Relaxed point defects in BN4S4F3 (P21/c)

Each is one defect in a periodic cell, named by the atoms that it adds and removes. Nearby atoms may have rearranged, and its site needn't be the most stable one. Unless it was free, the lattice is the bulk crystal's, which may come from another functional.

One interstitial N atom (B8F24N33S32, charge -1), loosely relaxed in r2SCAN+rVV10:
97
Lattice="5.9682 0 -10.589 6.8904 -10.1225 -0.0413 -6.8904 -10.1225 0.0413" pbc="T T T"
S 1.493 -7.102 -9.939
S 8.843 -6.753 -9.95
N 7.409 -16.008 -9.724
S 1.057 -10.811 -9.661
F 6.182 -8.367 -9.733
N 7.73 -5.669 -9.663
F 5.704 -18.513 -9.603
S 8.102 -10.898 -9.63
N -0.39 -10.569 -8.882
N 6.657 -10.558 -8.879
N 2.556 -7.47 -8.884
N 9.772 -7.194 -8.79
S 6.29 -15.614 -8.678
S 6.483 -5.438 -8.724
N 2.244 -10.672 -8.608
N 9.267 -10.714 -8.563
B 6.26 -9.088 -8.532
S 5.712 -1.851 -8.523
S 5.792 -11.9 -8.443
B -0.858 -9.142 -8.429
F 8.57 -13.593 -8.17
F 3.89 -4.128 -8.247
F 1.664 -13.527 -8.064
F 3.896 -14.093 -7.964
F 5.031 -9.127 -7.869
F 0.187 -8.502 -7.747
F 7.248 -8.491 -7.733
F -1.951 -9.303 -7.588
S 3.138 -6.924 -7.508
B 2.75 -4.063 -7.452
S 3.206 -16.892 -7.255
B 2.691 -14.06 -7.27
N 6.613 -15.712 -7.165
N 6.63 -5.57 -7.19
S 2.417 -10.547 -7.075
N 2.359 -5.536 -7.063
N -0.84 -12.352 -6.98
S 9.423 -10.553 -7.034
N 2.347 -15.53 -6.855
N 6.131 -12.298 -6.945
F 2.982 -3.348 -6.267
S 0.98 -5.784 -6.173
S 0.912 -15.843 -6.083
F 2.764 -13.285 -6.103
N 1.167 -10.75 -6.135
N 8.179 -10.765 -6.085
S 0.071 -11.851 -5.827
S 7.064 -11.848 -5.792
S -1.014 -8.431 -4.762
S 5.886 -8.324 -4.82
S 4.822 -14.51 -4.64
N 4.753 -9.401 -4.578
F 2.817 -16.884 -4.39
N -2.157 -9.48 -4.436
F 2.921 -6.801 -4.317
S 4.977 -4.291 -4.34
N -0.605 -4.295 -4.005
S 3.487 -9.659 -3.664
N -0.06 -7.967 -3.633
N 6.78 -7.866 -3.638
N 3.671 -14.781 -3.465
S -3.401 -9.651 -3.477
N 3.579 -4.634 -3.508
N -0.653 -14.576 -3.325
B 3.276 -16.271 -3.202
B 3.269 -6.126 -3.135
S 2.713 -13.472 -2.96
F 5.692 -11.66 -2.95
F 0.895 -11.015 -3.015
F 7.853 -10.885 -2.993
S 2.789 -3.257 -3.01
F -2.479 -6.867 -2.756
F -1.262 -11.774 -2.717
F 4.434 -6.713 -2.622
S -0.008 -4.399 -2.559
F 2.269 -16.303 -2.238
B 6.714 -11.065 -2.209
F 2.253 -6.176 -2.189
S 0.161 -18.37 -2.081
B -0.163 -11.146 -2.119
N 3.609 -9.551 -2.121
S 0.246 -8.32 -2.118
N -3.221 -9.547 -1.943
S -0.386 -14.735 -1.806
N -0.584 -9.693 -1.698
N 6.237 -9.641 -1.745
N 3.182 -12.773 -1.636
N -3.634 -12.962 -1.529
F 0.201 -11.859 -0.972
S 4.753 -9.436 -1.028
F 0.128 -1.705 -1.034
S -2.014 -9.432 -0.909
N -1.542 -14.53 -0.763
S 4.345 -12.885 -0.599
N -2.253 -5.626 -0.466
S -2.689 -13.486 -0.386
N -1.367 -6.195 -0.106

One interstitial N atom (B8F24N33S32, charge -3), loosely relaxed in r2SCAN+rVV10:
97
Lattice="5.9682 0 -10.589 6.8904 -10.1225 -0.0413 -6.8904 -10.1225 0.0413" pbc="T T T"
S 8.849 -6.782 -10.054
S 2.019 -6.672 -10
N 7.712 -15.803 -9.757
N 7.689 -5.74 -9.783
F 5.83 -8.351 -9.695
F 5.728 -18.5 -9.588
S 1.178 -10.767 -9.604
S 8.089 -10.772 -9.592
N -0.303 -10.549 -8.883
N 6.592 -10.508 -8.906
N 9.77 -7.236 -8.888
S 6.439 -5.463 -8.862
S 6.453 -15.579 -8.834
N 2.913 -7.158 -8.824
S 5.735 -11.888 -8.565
N 2.333 -10.59 -8.509
N 9.204 -10.567 -8.464
B 6.143 -9.062 -8.525
S 5.758 -1.824 -8.546
B -0.753 -9.111 -8.436
F 3.857 -14.257 -8.236
F 3.835 -4.087 -8.152
F 1.693 -13.495 -8.029
F 8.548 -13.477 -7.96
F 0.347 -8.457 -7.852
F 7.207 -8.403 -7.889
F 5.037 -9.16 -7.687
F -1.788 -9.261 -7.512
B 2.765 -14.128 -7.378
S 3.163 -16.951 -7.332
N 6.576 -15.691 -7.292
S 3.163 -6.811 -7.288
N 6.576 -5.543 -7.318
B 2.746 -3.981 -7.296
N 2.324 -15.568 -6.953
N -0.82 -12.357 -6.999
N 5.962 -12.308 -7.046
S 2.437 -10.484 -6.965
S 9.246 -10.473 -6.926
N 2.321 -5.435 -6.882
S 0.861 -15.801 -6.198
F 3.093 -13.385 -6.242
S 0.848 -5.69 -6.157
N 1.171 -10.777 -6.074
N 7.965 -10.771 -6.065
F 3.072 -3.251 -6.143
S 0.065 -11.88 -5.817
S 6.828 -11.847 -5.841
S -0.973 -8.363 -4.704
S 5.948 -8.444 -4.703
N 4.787 -9.492 -4.603
N -2.127 -9.416 -4.457
S 5.088 -4.545 -4.354
F 2.862 -16.884 -4.332
S 5.187 -14.6 -4.326
F 2.831 -6.925 -4.293
S 3.602 -10.118 -3.761
N 3.702 -14.729 -3.602
S -3.408 -9.672 -3.571
N 3.624 -4.747 -3.599
N 6.76 -7.995 -3.451
N -0.067 -7.932 -3.523
S 2.834 -13.328 -3.292
B 3.229 -16.16 -3.18
N -0.616 -14.802 -3.246
F 7.868 -10.942 -3.181
B 3.161 -6.186 -3.154
N -0.545 -4.57 -3.182
S 2.832 -3.339 -3.203
F 0.794 -11.03 -3.034
F 5.85 -11.984 -2.851
F -1.333 -11.83 -2.676
F 4.213 -6.817 -2.484
F -2.593 -6.717 -2.525
F 2.153 -16.04 -2.306
F 2.062 -6.022 -2.311
B 6.883 -11.242 -2.241
N 3.632 -9.973 -2.186
B -0.23 -11.174 -2.105
N -3.305 -9.605 -2.025
S 0.191 -8.352 -2.013
S 0.014 -18.567 -1.864
N 3.083 -12.767 -1.833
S -0.444 -14.879 -1.709
N -3.738 -13.078 -1.653
N 6.251 -9.945 -1.697
N -0.673 -9.732 -1.666
S -0.47 -4.424 -1.63
F 0.547 -1.857 -1.146
F 0.178 -11.892 -0.977
S 4.695 -10.05 -0.999
S -2.143 -9.489 -0.932
N -1.666 -14.585 -0.753
N -1.769 -4.116 -0.804
S 4.052 -12.976 -0.612
S -2.826 -13.539 -0.487
N 4.659 -11.489 -0.243

One interstitial N atom (B8F24N33S32, charge +2, atomic moments summing to 0.7 μB), loosely relaxed in r2SCAN+rVV10:
97
Lattice="5.9682 0 -10.589 6.8904 -10.1225 -0.0413 -6.8904 -10.1225 0.0413" pbc="T T T"
N 6.91 -15.784 -10.451
S 3.431 -7.114 -10.481
N 8.007 -15.609 -10.417
S 8.841 -6.658 -10.086
N 7.693 -5.635 -9.75
F 6.075 -8.342 -9.671
F 5.858 -18.38 -9.561
S 1.152 -10.818 -9.59
S 8.137 -10.844 -9.59
N 3.291 -7.153 -8.983
N 9.735 -7.215 -8.944
N 6.684 -10.536 -8.848
N -0.258 -10.449 -8.808
S 6.438 -5.446 -8.802
N 2.365 -10.736 -8.556
F 3.607 -14.283 -8.501
N 9.312 -10.734 -8.524
B 6.284 -9.075 -8.478
S 5.863 -11.904 -8.392
B -0.618 -8.977 -8.402
S 5.754 -1.673 -8.439
F 8.402 -13.923 -8.286
F 3.785 -4.232 -8.312
F 0.536 -8.364 -7.869
S 5.704 -15.736 -7.818
F 1.551 -13.484 -7.833
F 7.308 -8.459 -7.76
F 5.095 -9.135 -7.746
B 2.638 -4.194 -7.545
S 3.098 -17.002 -7.372
B 2.709 -14.146 -7.434
F -1.636 -9.045 -7.443
S 3.216 -7.081 -7.445
N 6.583 -5.62 -7.266
N 2.308 -15.607 -6.97
S 2.561 -10.627 -7.021
S 9.513 -10.584 -6.998
N 2.401 -5.723 -7.024
N 6.21 -12.264 -6.889
N -0.836 -12.188 -6.893
N 6.672 -15.941 -6.684
F 3.296 -13.479 -6.361
F 2.777 -3.422 -6.396
S 0.876 -15.864 -6.172
N 1.313 -10.755 -6.059
N 8.28 -10.742 -6.02
S 1.144 -5.954 -5.909
S 0.129 -11.766 -5.751
S 7.129 -11.794 -5.73
S 5.835 -8.452 -4.762
S -1.065 -8.476 -4.638
S 4.844 -4.269 -4.607
F 3.168 -16.958 -4.488
N 4.708 -9.525 -4.462
F 3.091 -6.927 -4.462
S 5.098 -14.404 -4.358
N -2.256 -9.456 -4.256
N 3.469 -4.654 -3.759
N 3.661 -14.754 -3.611
N -0.797 -14.463 -3.585
N 6.744 -7.946 -3.614
S 3.46 -9.714 -3.511
N -0.126 -7.974 -3.506
B 3.277 -16.235 -3.293
S -3.466 -9.631 -3.298
B 3.216 -6.13 -3.294
N -0.606 -4.453 -3.273
S 2.621 -3.306 -3.282
S 2.779 -13.412 -3.184
F 0.869 -10.989 -2.853
F 7.82 -11.013 -2.83
F 5.636 -11.754 -2.733
F 2.097 -16.228 -2.578
F -1.319 -11.68 -2.622
F 4.295 -6.617 -2.565
F -2.563 -6.725 -2.499
F 2.039 -6.14 -2.544
S 0.156 -18.405 -2.052
S -0.533 -14.597 -2.067
B -0.196 -11.146 -1.992
B 6.676 -11.121 -2.038
N 3.615 -9.537 -1.98
S 0.249 -8.298 -2.014
N -3.877 -13.01 -1.765
N -3.264 -9.48 -1.764
N 3.149 -12.963 -1.714
N 6.242 -9.663 -1.655
S -0.422 -4.559 -1.738
N -0.607 -9.625 -1.527
N -1.711 -14.448 -1.028
S 4.789 -9.375 -0.913
F 0.108 -11.859 -0.849
N -1.683 -4.351 -0.794
F 0.036 -1.72 -0.822
S -2.871 -13.44 -0.665
S -2.036 -9.488 -0.741
S 4.127 -13.333 -0.573

One interstitial S atom (B8F24N32S33, charge +2), loosely relaxed in r2SCAN+rVV10:
97
Lattice="5.9682 0 -10.589 6.8904 -10.1225 -0.0413 -6.8904 -10.1225 0.0413" pbc="T T T"
S 8.827 -6.678 -10.106
S 7.756 -11.018 -9.967
S 10.59 -10.805 -9.982
S 1.929 -6.79 -10.029
N 7.657 -15.872 -9.784
N 7.677 -5.645 -9.8
F 5.889 -18.593 -9.661
F 5.85 -8.342 -9.71
S 1.398 -10.771 -9.582
N 9.19 -10.639 -9.099
N 6.565 -10.53 -8.961
N 9.791 -7.146 -8.978
N 2.913 -7.169 -8.894
S 6.455 -15.658 -8.782
N -0.069 -10.577 -8.835
S 6.447 -5.47 -8.82
B 6.204 -9.025 -8.562
N 2.543 -10.618 -8.492
B -0.573 -9.132 -8.45
S -0.8 -12.01 -8.431
S 5.767 -11.893 -8.408
F 4.003 -3.977 -8.168
F 4.005 -14.127 -8.056
F 1.788 -13.492 -8.09
F 8.698 -13.399 -8.127
F 7.353 -8.458 -7.999
F 0.487 -8.421 -7.895
F -1.63 -9.275 -7.554
F 5.182 -9.13 -7.628
S 3.244 -16.899 -7.429
S 9.521 -10.335 -7.448
S 3.276 -6.738 -7.415
B 2.86 -3.904 -7.378
N 6.696 -15.713 -7.253
B 2.812 -14.07 -7.336
N 6.672 -5.607 -7.296
N 2.412 -15.547 -6.968
N 6.299 -12.286 -6.989
S 2.646 -10.469 -6.952
N 2.444 -5.364 -6.999
N -0.595 -12.305 -6.892
N 8.427 -10.775 -6.492
S 0.968 -15.854 -6.206
S 1.025 -5.67 -6.192
F 3.087 -3.168 -6.206
F 2.962 -13.337 -6.149
N 1.375 -10.67 -6.036
S 7.348 -11.8 -5.947
S 0.246 -11.728 -5.721
S -1.131 -8.41 -4.806
S 5.807 -8.414 -4.658
F 2.914 -17.025 -4.456
S 4.969 -14.473 -4.453
N -2.251 -9.511 -4.538
F 3.001 -6.947 -4.364
S 5.076 -4.428 -4.387
N 4.618 -9.434 -4.315
N 3.553 -14.828 -3.661
S -3.499 -9.738 -3.597
N -0.214 -7.954 -3.646
N 3.637 -4.732 -3.616
N 6.765 -7.974 -3.519
S 3.397 -9.756 -3.428
N -0.701 -4.425 -3.395
B 3.184 -16.314 -3.28
N -0.626 -14.65 -3.293
B 3.238 -6.188 -3.209
S 2.801 -3.364 -3.184
S 2.727 -13.494 -3.134
F 7.497 -10.986 -2.955
F -1.307 -11.809 -2.783
F 0.894 -11.096 -2.778
F 5.351 -11.737 -2.559
F -2.614 -6.776 -2.594
F 4.322 -6.795 -2.522
F 2.067 -16.268 -2.444
F 2.116 -6.114 -2.398
B -0.303 -11.163 -2.066
N -3.358 -9.598 -2.062
S 0.094 -8.327 -2.138
S 0.19 -18.437 -1.981
B 6.48 -11.127 -2.031
N 3.451 -9.542 -1.887
S -0.432 -4.619 -1.881
S -0.426 -14.742 -1.76
N -0.738 -9.703 -1.721
N 3.034 -13.267 -1.591
N -3.762 -13.088 -1.646
N 6.076 -9.606 -1.605
S -2.195 -9.421 -0.985
S 4.679 -9.119 -0.929
N -1.653 -4.598 -0.872
N -1.665 -14.57 -0.792
F -0.122 -11.866 -0.844
F -0.006 -1.658 -0.831
S 3.998 -13.831 -0.509
S -2.812 -13.517 -0.498

One interstitial S atom (B8F24N32S33, charge -2), loosely relaxed in r2SCAN+rVV10:
97
Lattice="5.9682 0 -10.589 6.8904 -10.1225 -0.0413 -6.8904 -10.1225 0.0413" pbc="T T T"
S 7.737 -10.838 -9.975
S 8.755 -6.804 -10.007
S 1.956 -6.794 -9.896
S 6.21 -2.871 -9.893
F 5.93 -18.208 -9.698
N 7.744 -15.794 -9.689
S 1.244 -10.476 -9.684
F 5.612 -8.308 -9.679
N 7.613 -5.762 -9.698
N 6.379 -10.517 -9.079
N 9.021 -10.74 -9.036
N -0.233 -10.285 -8.971
N 9.731 -7.248 -8.893
S 6.476 -15.531 -8.789
N 2.843 -7.244 -8.712
S 6.369 -5.572 -8.726
S 5.554 -11.886 -8.631
N 2.423 -10.447 -8.577
B 6.06 -9.059 -8.59
S 5.644 -1.492 -8.588
B -0.697 -8.884 -8.526
F 3.922 -14.319 -8.156
F 7.243 -8.481 -8.1
F 8.618 -13.529 -8.022
F 3.908 -4.14 -7.966
F 1.8 -13.466 -7.878
F 5.026 -19.139 -7.799
F 0.313 -8.259 -7.772
F 5.108 -9.149 -7.582
S 9.315 -10.631 -7.515
S 3.142 -17 -7.33
B 2.836 -14.17 -7.28
N 6.573 -15.63 -7.247
N 6.003 -12.32 -7.176
S 3.122 -6.854 -7.202
N 6.591 -5.673 -7.211
B 2.747 -4.018 -7.223
N -0.818 -12.16 -7.072
S 2.572 -10.491 -7.028
N 2.33 -15.615 -6.929
N 2.296 -5.462 -6.815
N 8.13 -10.806 -6.492
S 0.901 -15.846 -6.113
F 3.232 -13.525 -6.103
S 7.028 -11.875 -6.108
N 1.395 -10.851 -6.067
S 0.818 -5.69 -6.1
F 2.937 -3.261 -6.058
S -0.058 -11.479 -5.856
S -1.011 -8.696 -4.928
S 5.713 -8.293 -4.707
N -2.355 -9.499 -4.631
F 2.775 -16.833 -4.354
N 4.67 -9.443 -4.395
F 2.897 -6.903 -4.28
S 5.027 -4.425 -4.309
S 5.192 -14.491 -4.226
F 7.3 -10.561 -3.774
N -0.121 -8.174 -3.767
S -3.589 -9.625 -3.679
N 6.653 -7.768 -3.59
N 3.71 -14.753 -3.525
N 3.599 -4.722 -3.518
S 3.481 -9.76 -3.4
B 3.247 -16.214 -3.191
N -0.657 -14.666 -3.235
B 3.173 -6.176 -3.116
N -0.555 -4.65 -3.113
S 2.916 -13.377 -3.037
S 2.807 -3.355 -2.999
F -1.43 -11.794 -2.913
F 0.803 -11.218 -2.758
F -2.545 -6.818 -2.687
F 5.84 -11.861 -2.54
B 6.915 -10.97 -2.491
F 4.222 -6.806 -2.432
F 2.048 -6.069 -2.304
F 2.24 -16.122 -2.229
S 0.107 -8.459 -2.204
S 0.185 -18.306 -2.076
B -0.43 -11.233 -2.111
N -3.438 -9.543 -2.144
N 3.756 -9.72 -1.872
N 6.416 -9.67 -1.753
F 1.116 -1.383 -1.8
S -0.411 -14.821 -1.716
N -0.804 -9.769 -1.734
S -0.51 -4.949 -1.588
N -3.703 -13.2 -1.453
N 3.26 -13.042 -1.517
S -2.285 -9.479 -1.033
F -0.348 -12 -0.927
S 5.003 -9.602 -0.889
N -1.863 -4.782 -0.777
N -1.619 -14.733 -0.701
S 4.167 -13.633 -0.405
S -2.767 -13.695 -0.336

One interstitial S atom (B8F24N32S33, charge +1, atomic moments summing to 0.7 μB), loosely relaxed in r2SCAN+rVV10:
97
Lattice="5.9682 0 -10.589 6.8904 -10.1225 -0.0413 -6.8904 -10.1225 0.0413" pbc="T T T"
S 8.838 -6.697 -10.114
S 1.911 -6.814 -10.024
S 7.801 -11.027 -9.896
N 7.645 -15.892 -9.776
S 10.598 -10.972 -9.848
N 7.68 -5.667 -9.809
F 5.886 -8.373 -9.735
F 5.892 -18.616 -9.645
S 1.344 -10.797 -9.567
N 9.22 -10.762 -8.985
N 9.789 -7.158 -8.976
N 6.571 -10.548 -8.927
N 2.898 -7.194 -8.891
S 6.432 -15.681 -8.787
N -0.094 -10.595 -8.774
S 6.448 -5.5 -8.831
B 6.217 -9.045 -8.565
N 2.523 -10.616 -8.514
S 5.716 -11.881 -8.383
B -0.596 -9.143 -8.426
S -0.767 -12.043 -8.333
F 3.942 -4.003 -8.178
F 1.807 -13.525 -8.13
F 8.626 -13.453 -8.098
F 4.017 -14.163 -8.047
F 7.364 -8.467 -8.008
F 0.463 -8.429 -7.857
F 5.174 -9.093 -7.649
F -1.66 -9.268 -7.535
S 3.23 -16.923 -7.424
S 3.255 -6.767 -7.408
B 2.808 -3.938 -7.373
N 6.67 -15.748 -7.258
B 2.813 -14.093 -7.347
S 9.494 -10.446 -7.335
N 6.664 -5.629 -7.305
N 2.405 -15.562 -6.97
S 2.673 -10.445 -6.981
N 2.409 -5.402 -6.992
N 6.18 -12.262 -6.928
N -0.508 -12.33 -6.804
N 8.352 -10.796 -6.376
S 0.96 -15.871 -6.212
F 2.944 -13.344 -6.167
S 0.99 -5.714 -6.187
F 3.051 -3.202 -6.204
N 1.432 -10.635 -6.026
S 7.216 -11.775 -5.881
S 0.34 -11.719 -5.653
S -1.125 -8.428 -4.793
S 5.843 -8.436 -4.749
F 2.937 -17.031 -4.463
S 5 -14.466 -4.465
N -2.252 -9.514 -4.508
N 4.677 -9.469 -4.429
F 3.003 -6.857 -4.423
S 5.069 -4.331 -4.416
N 3.579 -14.83 -3.688
N 3.628 -4.646 -3.651
S -3.496 -9.721 -3.558
N -0.199 -7.96 -3.643
N 6.801 -7.962 -3.622
S 3.418 -9.714 -3.534
N -0.676 -4.399 -3.396
B 3.206 -16.306 -3.294
N -0.634 -14.588 -3.325
B 3.254 -6.117 -3.26
S 2.738 -13.492 -3.181
S 2.792 -3.29 -3.193
F 7.538 -11.062 -2.908
F -1.292 -11.786 -2.778
F 0.914 -11.089 -2.744
F -2.595 -6.769 -2.602
F 4.358 -6.694 -2.606
F 2.091 -16.243 -2.46
F 5.357 -11.738 -2.544
F 2.139 -6.065 -2.432
S 0.2 -18.425 -2.066
S 0.109 -8.319 -2.133
B -0.288 -11.155 -2.042
B 6.481 -11.108 -2.009
N -3.344 -9.579 -2.026
N 3.504 -9.366 -2.009
S -0.436 -4.579 -1.876
S -0.431 -14.725 -1.796
N -0.719 -9.692 -1.706
N 6.118 -9.593 -1.676
N 3.011 -13.282 -1.631
N -3.763 -13.045 -1.646
S -2.171 -9.407 -0.961
S 4.705 -9.065 -1.02
N -1.672 -4.592 -0.885
N -1.669 -14.557 -0.824
F -0.13 -11.86 -0.826
F -0.05 -1.63 -0.777
S 3.958 -13.843 -0.536
S -2.809 -13.501 -0.512

One interstitial S atom (B8F24N32S33, charge -1, atomic moments summing to 0.6 μB), loosely relaxed in r2SCAN+rVV10:
97
Lattice="5.9682 0 -10.589 6.8904 -10.1225 -0.0413 -6.8904 -10.1225 0.0413" pbc="T T T"
S 7.764 -10.842 -9.963
S 8.762 -6.828 -9.994
S 1.933 -6.762 -9.901
S 6.247 -2.869 -9.923
F 5.918 -18.225 -9.661
N 7.726 -15.765 -9.684
S 1.243 -10.485 -9.665
F 5.595 -8.344 -9.693
N 7.604 -5.8 -9.691
N 6.393 -10.539 -9.081
N 9.039 -10.732 -9.013
N -0.227 -10.302 -8.94
N 9.738 -7.256 -8.87
S 6.462 -15.523 -8.769
N 2.831 -7.222 -8.729
S 6.365 -5.619 -8.714
S 5.581 -11.917 -8.639
N 2.424 -10.475 -8.576
B 6.048 -9.086 -8.596
S 5.657 -1.517 -8.639
B -0.69 -8.89 -8.49
F 3.899 -14.296 -8.141
F 7.217 -8.491 -8.098
F 8.621 -13.517 -8.021
F 3.912 -4.129 -7.979
F 1.765 -13.463 -7.856
F 0.335 -8.272 -7.756
F 5.057 -19.165 -7.738
F 5.084 -9.187 -7.6
S 9.316 -10.62 -7.491
S 3.155 -16.993 -7.315
B 2.814 -14.162 -7.265
N 6.582 -15.639 -7.232
N 6.016 -12.335 -7.175
S 3.124 -6.843 -7.221
N 6.58 -5.696 -7.197
B 2.756 -4.002 -7.229
N -0.889 -12.182 -7.089
S 2.557 -10.525 -7.022
N 2.331 -15.615 -6.919
N 2.311 -5.451 -6.819
N 8.123 -10.8 -6.479
S 0.9 -15.857 -6.113
F 3.204 -13.508 -6.089
S 7.026 -11.876 -6.099
N 1.327 -10.88 -6.106
S 0.84 -5.694 -6.1
F 2.951 -3.25 -6.063
S -0.004 -11.689 -5.893
S -1.041 -8.484 -4.848
S 5.716 -8.286 -4.725
N -2.263 -9.463 -4.614
N 4.696 -9.457 -4.417
F 2.798 -16.855 -4.344
F 2.884 -6.926 -4.285
S 4.998 -4.439 -4.313
S 5.171 -14.465 -4.246
F 7.324 -10.55 -3.774
S -3.54 -9.633 -3.705
N -0.137 -8.063 -3.661
N 6.638 -7.761 -3.595
N 3.7 -14.752 -3.535
N 3.575 -4.743 -3.517
S 3.508 -9.769 -3.422
B 3.252 -16.213 -3.185
N -0.679 -14.665 -3.246
S 2.899 -13.372 -3.074
B 3.154 -6.2 -3.117
N -0.572 -4.605 -3.133
S 2.792 -3.373 -2.993
F -1.419 -11.782 -2.937
F 0.81 -11.178 -2.803
F -2.535 -6.805 -2.664
F 5.877 -11.863 -2.528
B 6.934 -10.951 -2.488
F 4.203 -6.825 -2.432
F 2.024 -6.099 -2.309
F 2.239 -16.119 -2.233
N -3.409 -9.534 -2.169
S 0.168 -18.291 -2.079
B -0.412 -11.234 -2.14
S 0.096 -8.433 -2.136
N 3.763 -9.726 -1.892
F 1.152 -1.341 -1.804
S -0.413 -14.822 -1.731
N -0.799 -9.77 -1.742
N 6.417 -9.658 -1.75
N 3.231 -13.047 -1.551
S -0.516 -4.88 -1.607
N -3.704 -13.22 -1.449
S -2.278 -9.452 -1.053
F -0.315 -11.998 -0.963
S 4.998 -9.589 -0.9
N -1.863 -4.752 -0.79
N -1.61 -14.742 -0.704
S 4.129 -13.632 -0.427
S -2.766 -13.714 -0.331

One interstitial F atom (B8F25N32S32, charge +1), loosely relaxed in r2SCAN+rVV10:
97
Lattice="5.9682 0 -10.589 6.8904 -10.1225 -0.0413 -6.8904 -10.1225 0.0413" pbc="T T T"
F 10.787 -10.237 -10.59
S 8.721 -6.785 -10.063
S 1.931 -6.728 -10.003
F 5.852 -18.512 -9.792
N 7.672 -15.799 -9.75
N 7.6 -5.706 -9.773
S 1.187 -10.806 -9.608
S 7.994 -10.812 -9.584
F 5.751 -8.35 -9.58
N -0.279 -10.528 -8.886
N 6.526 -10.528 -8.869
N 2.857 -7.197 -8.853
N 9.683 -7.24 -8.935
S 6.425 -15.617 -8.793
S 6.37 -5.493 -8.8
S 5.692 -11.914 -8.503
N 9.135 -10.678 -8.486
N 2.342 -10.646 -8.524
B -0.727 -9.067 -8.542
S 5.773 -1.78 -8.52
B 6.113 -9.075 -8.442
F 3.85 -14.223 -8.217
F 3.832 -4.08 -8.175
F 1.667 -13.499 -8.014
F 8.535 -13.498 -7.971
F 0.339 -8.398 -7.934
F 7.215 -8.45 -7.839
F -1.837 -9.145 -7.713
F 5.053 -9.187 -7.539
S 3.146 -16.967 -7.398
B 2.747 -14.121 -7.375
N 6.598 -15.756 -7.262
S 3.163 -6.83 -7.344
N 6.579 -5.607 -7.274
B 2.742 -3.99 -7.313
N 2.328 -15.586 -6.981
N -0.817 -12.291 -6.975
N 5.985 -12.332 -7.006
S 9.272 -10.55 -6.955
S 2.469 -10.518 -6.988
N 2.339 -5.457 -6.914
S 0.894 -15.853 -6.198
F 3.046 -13.409 -6.205
S 0.892 -5.759 -6.166
N 7.988 -10.767 -6.055
N 1.206 -10.738 -6.066
F 3.061 -3.278 -6.149
S 6.89 -11.892 -5.828
S 0.089 -11.837 -5.806
S 5.946 -8.382 -4.841
S -0.95 -8.394 -4.711
N -2.062 -9.498 -4.474
N 4.748 -9.381 -4.469
F 2.97 -16.967 -4.401
S 5.057 -14.49 -4.384
S 5.146 -4.458 -4.365
F 2.981 -6.974 -4.344
N 6.931 -7.968 -3.713
N 3.622 -14.773 -3.606
S -3.34 -9.743 -3.584
N 3.699 -4.767 -3.614
S 3.595 -9.799 -3.547
N -0.08 -7.929 -3.516
N -0.637 -4.481 -3.3
B 3.228 -16.251 -3.226
N -0.574 -14.658 -3.245
S 2.792 -13.409 -3.158
B 3.289 -6.216 -3.206
S 2.849 -3.389 -3.232
F 7.761 -11.013 -3.059
F 0.957 -11.019 -2.863
F 5.591 -11.744 -2.77
F -1.216 -11.804 -2.734
F 4.4 -6.851 -2.578
F -2.594 -6.728 -2.512
F 2.089 -16.186 -2.416
F 2.208 -6.123 -2.343
S 0.392 -18.428 -2.184
B 6.703 -11.151 -2.188
B -0.172 -11.167 -2.053
N 3.699 -9.696 -2.007
N -3.248 -9.625 -2.041
S 0.179 -8.324 -2.002
N 6.278 -9.602 -1.814
S -0.425 -4.606 -1.772
S -0.415 -14.733 -1.707
N -3.752 -13.096 -1.691
N 3.14 -13.031 -1.658
N -0.636 -9.722 -1.639
S 4.932 -9.113 -1.109
F 0.152 -1.656 -0.969
F 0.119 -11.898 -0.895
S -2.114 -9.476 -0.93
N -1.679 -14.564 -0.775
N -1.648 -4.405 -0.786
S -2.834 -13.51 -0.511
S 4.089 -13.49 -0.519
